Relaxed structures from a DFT study of an ordered alloy with Y on 1 of 2 Al sites in AlN (P63mc); wurtzite structure, neutral AlYN2 cell of symmetry P3m1, Y fills whole (0001) planes, in tension along [0001]

They can include metastable forms, forms that only their symmetry keeps from distorting, and reference structures, such as a clean host or a free molecule. Many lattices were held, and may come from another functional.

The crystal with its guest (AlYN2), relaxed in r2SCAN with its tensile strain held at 1% and its other strains free:
{"group": "P3m1", "cell": {"a": 3.452, "c": 5.536}, "sites": [["Al", "1a", 0, 0, 0.5073], ["N", "1a", 0, 0, 0.8425], ["N", "1c", "2/3", "1/3", 0.4146], ["Y", "1c", "2/3", "1/3", 0.9896]]}

The crystal with its guest (AlYN2), relaxed in r2SCAN with its tensile strain held at 2.5% and its other strains free:
{"group": "P3m1", "cell": {"a": 3.434, "c": 5.618}, "sites": [["Al", "1a", 0, 0, 0.5084], ["N", "1a", 0, 0, 0.8406], ["N", "1c", "2/3", "1/3", 0.4132], ["Y", "1c", "2/3", "1/3", 0.9919]]}

The crystal with its guest (AlYN2), relaxed in r2SCAN with its tensile strain held at 5% and its other strains free:
{"group": "P3m1", "cell": {"a": 3.407, "c": 5.755}, "sites": [["Al", "1a", 0, 0, 0.5099], ["N", "1a", 0, 0, 0.838], ["N", "1c", "2/3", "1/3", 0.4114], ["Y", "1c", "2/3", "1/3", 0.9948]]}

The crystal with its guest (AlYN2), relaxed in r2SCAN with its tensile strain held at 7.5% and its other strains free:
{"group": "P3m1", "cell": {"a": 3.384, "c": 5.892}, "sites": [["Al", "1c", "2/3", "1/3", 0.5109], ["N", "1b", "1/3", "2/3", 0.4106], ["N", "1c", "2/3", "1/3", 0.8359], ["Y", "1b", "1/3", "2/3", 0.9965]]}

The crystal with its guest (AlYN2), relaxed in r2SCAN with its tensile strain held at 10% and its other strains free:
{"group": "P3m1", "cell": {"a": 3.365, "c": 6.03}, "sites": [["Al", "1b", "1/3", "2/3", 0.5115], ["N", "1a", 0, 0, 0.411], ["N", "1b", "1/3", "2/3", 0.8345], ["Y", "1a", 0, 0, 0.997]]}

The crystal with its guest (AlYN2), relaxed in r2SCAN with its tensile strain held at 12.5% and its other strains free:
{"group": "P3m1", "cell": {"a": 3.351, "c": 6.167}, "sites": [["Al", "1a", 0, 0, 0.5118], ["N", "1a", 0, 0, 0.8336], ["N", "1c", "2/3", "1/3", 0.4125], ["Y", "1c", "2/3", "1/3", 0.9961]]}

The crystal with its guest (AlYN2), relaxed in r2SCAN with its tensile strain held at 15% and its other strains free:
{"group": "P3m1", "cell": {"a": 3.341, "c": 6.304}, "sites": [["Al", "1a", 0, 0, 0.5116], ["N", "1a", 0, 0, 0.8328], ["N", "1c", "2/3", "1/3", 0.4159], ["Y", "1c", "2/3", "1/3", 0.9937]]}

The crystal with its guest (AlYN2), relaxed in r2SCAN with its tensile strain held at 20% and its other strains free:
{"group": "P3m1", "cell": {"a": 3.334, "c": 6.578}, "sites": [["Al", "1a", 0, 0, 0.5119], ["N", "1a", 0, 0, 0.8305], ["N", "1c", "2/3", "1/3", 0.4294], ["Y", "1c", "2/3", "1/3", 0.9821]]}

The crystal with its guest (AlYN2), relaxed in r2SCAN with its tensile strain held at 22.5% and its other strains free:
{"group": "P3m1", "cell": {"a": 3.34, "c": 6.715}, "sites": [["Al", "1a", 0, 0, 0.5137], ["N", "1a", 0, 0, 0.8278], ["N", "1c", "2/3", "1/3", 0.4404], ["Y", "1c", "2/3", "1/3", 0.9722]]}

The crystal with its guest (AlYN2), relaxed in r2SCAN with its tensile strain held at 17.5% and its other strains free:
{"group": "P3m1", "cell": {"a": 3.334, "c": 6.441}, "sites": [["Al", "1c", "2/3", "1/3", 0.5116], ["N", "1b", "1/3", "2/3", 0.422], ["N", "1c", "2/3", "1/3", 0.8317], ["Y", "1b", "1/3", "2/3", 0.9887]]}

The crystal with its guest (AlYN2), relaxed in PBEsol with its tensile strain held at 1% and its other strains free:
{"group": "P3m1", "cell": {"a": 3.447, "c": 5.49}, "sites": [["Al", "1c", "2/3", "1/3", 0.5055], ["N", "1b", "1/3", "2/3", 0.4143], ["N", "1c", "2/3", "1/3", 0.8449], ["Y", "1b", "1/3", "2/3", 0.9894]]}

The crystal with its guest (AlYN2), relaxed in PBEsol with its tensile strain held at 2.5% and its other strains free:
{"group": "P3m1", "cell": {"a": 3.429, "c": 5.571}, "sites": [["Al", "1a", 0, 0, 0.5068], ["N", "1a", 0, 0, 0.8428], ["N", "1c", "2/3", "1/3", 0.4126], ["Y", "1c", "2/3", "1/3", 0.9918]]}

The crystal with its guest (AlYN2), relaxed in PBEsol with its tensile strain held at 5% and its other strains free:
{"group": "P3m1", "cell": {"a": 3.4, "c": 5.707}, "sites": [["Al", "1a", 0, 0, 0.5085], ["N", "1a", 0, 0, 0.8399], ["N", "1c", "2/3", "1/3", 0.4104], ["Y", "1c", "2/3", "1/3", 0.9952]]}

The crystal with its guest (AlYN2), relaxed in PBEsol with its tensile strain held at 7.5% and its other strains free:
{"group": "P3m1", "cell": {"a": 3.376, "c": 5.843}, "sites": [["Al", "1a", 0, 0, 0.5097], ["N", "1a", 0, 0, 0.8378], ["N", "1c", "2/3", "1/3", 0.4092], ["Y", "1c", "2/3", "1/3", 0.9973]]}

The crystal with its guest (AlYN2), relaxed in PBEsol with its tensile strain held at 10% and its other strains free:
{"group": "P3m1", "cell": {"a": 3.355, "c": 5.979}, "sites": [["Al", "1a", 0, 0, 0.5105], ["N", "1a", 0, 0, 0.8362], ["N", "1c", "2/3", "1/3", 0.4091], ["Y", "1c", "2/3", "1/3", 0.9983]]}

The crystal with its guest (AlYN2), relaxed in PBEsol with its tensile strain held at 12.5% and its other strains free:
{"group": "P3m1", "cell": {"a": 3.34, "c": 6.115}, "sites": [["Al", "1a", 0, 0, 0.5109], ["N", "1a", 0, 0, 0.8352], ["N", "1c", "2/3", "1/3", 0.4099], ["Y", "1c", "2/3", "1/3", 0.998]]}

The crystal with its guest (AlYN2), relaxed in PBEsol with its tensile strain held at 15% and its other strains free:
{"group": "P3m1", "cell": {"a": 3.329, "c": 6.251}, "sites": [["Al", "1a", 0, 0, 0.5108], ["N", "1a", 0, 0, 0.8344], ["N", "1c", "2/3", "1/3", 0.4124], ["Y", "1c", "2/3", "1/3", 0.9964]]}

The crystal with its guest (AlYN2), relaxed in PBEsol with its tensile strain held at 17.5% and its other strains free:
{"group": "P3m1", "cell": {"a": 3.32, "c": 6.386}, "sites": [["Al", "1a", 0, 0, 0.5103], ["N", "1a", 0, 0, 0.8338], ["N", "1c", "2/3", "1/3", 0.4168], ["Y", "1c", "2/3", "1/3", 0.993]]}

The crystal with its guest (AlYN2), relaxed in PBEsol with its tensile strain held at 22.5% and its other strains free:
{"group": "P3m1", "cell": {"a": 3.322, "c": 6.658}, "sites": [["Al", "1a", 0, 0, 0.5117], ["N", "1a", 0, 0, 0.8305], ["N", "1c", "2/3", "1/3", 0.4333], ["Y", "1c", "2/3", "1/3", 0.9786]]}

The crystal with its guest (AlYN2), relaxed in PBEsol with its tensile strain held at 21.25% and its other strains free:
{"group": "P3m1", "cell": {"a": 3.32, "c": 6.59}, "sites": [["Al", "1c", "2/3", "1/3", 0.511], ["N", "1b", "1/3", "2/3", 0.4286], ["N", "1c", "2/3", "1/3", 0.8316], ["Y", "1b", "1/3", "2/3", 0.9828]]}

The crystal with its guest (AlYN2), relaxed in PBEsol with its tensile strain held at 18.89% and its other strains free:
{"group": "P3m1", "cell": {"a": 3.318, "c": 6.462}, "sites": [["Al", "1a", 0, 0, 0.5107], ["N", "1a", 0, 0, 0.8328], ["N", "1c", "2/3", "1/3", 0.4212], ["Y", "1c", "2/3", "1/3", 0.9894]]}

The crystal with its guest (AlYN2), relaxed in PBEsol with its tensile strain held at 20% and its other strains free:
{"group": "P3m1", "cell": {"a": 3.319, "c": 6.522}, "sites": [["Al", "1a", 0, 0, 0.5107], ["N", "1a", 0, 0, 0.8323], ["N", "1c", "2/3", "1/3", 0.4246], ["Y", "1c", "2/3", "1/3", 0.9863]]}

The crystal with its guest (AlYN2), relaxed in RPBE with its tensile strain held at 1% and its other strains free:
{"group": "P3m1", "cell": {"a": 3.496, "c": 5.589}, "sites": [["Al", "1a", 0, 0, 0.5075], ["N", "1a", 0, 0, 0.8444], ["N", "1c", "2/3", "1/3", 0.4132], ["Y", "1c", "2/3", "1/3", 0.989]]}

The crystal with its guest (AlYN2), relaxed in RPBE with its tensile strain held at 2.5% and its other strains free:
{"group": "P3m1", "cell": {"a": 3.479, "c": 5.672}, "sites": [["Al", "1a", 0, 0, 0.5086], ["N", "1a", 0, 0, 0.8425], ["N", "1c", "2/3", "1/3", 0.4119], ["Y", "1c", "2/3", "1/3", 0.9911]]}

The crystal with its guest (AlYN2), relaxed in RPBE with its tensile strain held at 5% and its other strains free:
{"group": "P3m1", "cell": {"a": 3.453, "c": 5.811}, "sites": [["Al", "1a", 0, 0, 0.51], ["N", "1a", 0, 0, 0.8399], ["N", "1c", "2/3", "1/3", 0.4103], ["Y", "1c", "2/3", "1/3", 0.9938]]}

The crystal with its guest (AlYN2), relaxed in RPBE with its tensile strain held at 7.5% and its other strains free:
{"group": "P3m1", "cell": {"a": 3.43, "c": 5.949}, "sites": [["Al", "1a", 0, 0, 0.5109], ["N", "1a", 0, 0, 0.8379], ["N", "1c", "2/3", "1/3", 0.4099], ["Y", "1c", "2/3", "1/3", 0.9953]]}

The crystal with its guest (AlYN2), relaxed in RPBE with its tensile strain held at 10% and its other strains free:
{"group": "P3m1", "cell": {"a": 3.412, "c": 6.087}, "sites": [["Al", "1c", "2/3", "1/3", 0.5114], ["N", "1b", "1/3", "2/3", 0.4105], ["N", "1c", "2/3", "1/3", 0.8366], ["Y", "1b", "1/3", "2/3", 0.9954]]}

The crystal with its guest (AlYN2), relaxed in RPBE with its tensile strain held at 12.5% and its other strains free:
{"group": "P3m1", "cell": {"a": 3.398, "c": 6.226}, "sites": [["Al", "1b", "1/3", "2/3", 0.5114], ["N", "1a", 0, 0, 0.4127], ["N", "1b", "1/3", "2/3", 0.8356], ["Y", "1a", 0, 0, 0.9943]]}

The crystal with its guest (AlYN2), relaxed in RPBE with its tensile strain held at 15% and its other strains free:
{"group": "P3m1", "cell": {"a": 3.388, "c": 6.364}, "sites": [["Al", "1c", "2/3", "1/3", 0.5111], ["N", "1b", "1/3", "2/3", 0.4166], ["N", "1c", "2/3", "1/3", 0.835], ["Y", "1b", "1/3", "2/3", 0.9914]]}

The crystal with its guest (AlYN2), relaxed in RPBE with its tensile strain held at 20% and its other strains free:
{"group": "P3m1", "cell": {"a": 3.383, "c": 6.641}, "sites": [["Al", "1a", 0, 0, 0.5115], ["N", "1a", 0, 0, 0.8325], ["N", "1c", "2/3", "1/3", 0.4311], ["Y", "1c", "2/3", "1/3", 0.9788]]}

The crystal with its guest (AlYN2), relaxed in RPBE with its tensile strain held at 17.5% and its other strains free:
{"group": "P3m1", "cell": {"a": 3.384, "c": 6.503}, "sites": [["Al", "1a", 0, 0, 0.5111], ["N", "1a", 0, 0, 0.8339], ["N", "1c", "2/3", "1/3", 0.4233], ["Y", "1c", "2/3", "1/3", 0.9857]]}
